Relaxed crystal structures

MgIr2Si (P4/mmm), relaxed in r2SCAN:
{"group": "P4/mmm", "cell": {"a": 2.903, "c": 6.636}, "sites": [["Mg", "1a", 0, 0, 0], ["Ir", "2h", 0.5, 0.5, 0.2864], ["Si", "1b", 0, 0, 0.5]]}

LiMgIrGa (F-43m), relaxed in r2SCAN:
{"group": "F-43m", "cell": {"a": 6.134}, "sites": [["Li", "4a", 0, 0, 0], ["Mg", "4c", 0.25, 0.25, 0.25], ["Ir", "4b", 0.5, 0.5, 0.5], ["Ga", "4d", 0.75, 0.75, 0.75]]}

Mg3Ir4Sn (Pmmm), relaxed in r2SCAN:
{"group": "Pmmm", "cell": {"a": 3.139, "b": 4.413, "c": 8.806}, "sites": [["Mg", "1a", 0, 0, 0], ["Mg", "2r", 0, 0.5, 0.2424], ["Ir", "1f", 0.5, 0.5, 0], ["Ir", "1h", 0.5, 0.5, 0.5], ["Ir", "2s", 0.5, 0, 0.251], ["Sn", "1c", 0, 0, 0.5]]}

Mg3Ir4Sn (Im-3m), relaxed in r2SCAN:
{"group": "Im-3m", "cell": {"a": 6.238}, "sites": [["Sn", "2a", 0, 0, 0], ["Mg", "6b", 0, 0.5, 0.5], ["Ir", "8c", 0.25, 0.25, 0.25]]}

Mg2IrGa (Fm-3m), relaxed in r2SCAN:
{"group": "Fm-3m", "cell": {"a": 6.329}, "sites": [["Ir", "4a", 0, 0, 0], ["Ga", "4b", 0.5, 0.5, 0.5], ["Mg", "8c", 0.25, 0.25, 0.25]]}
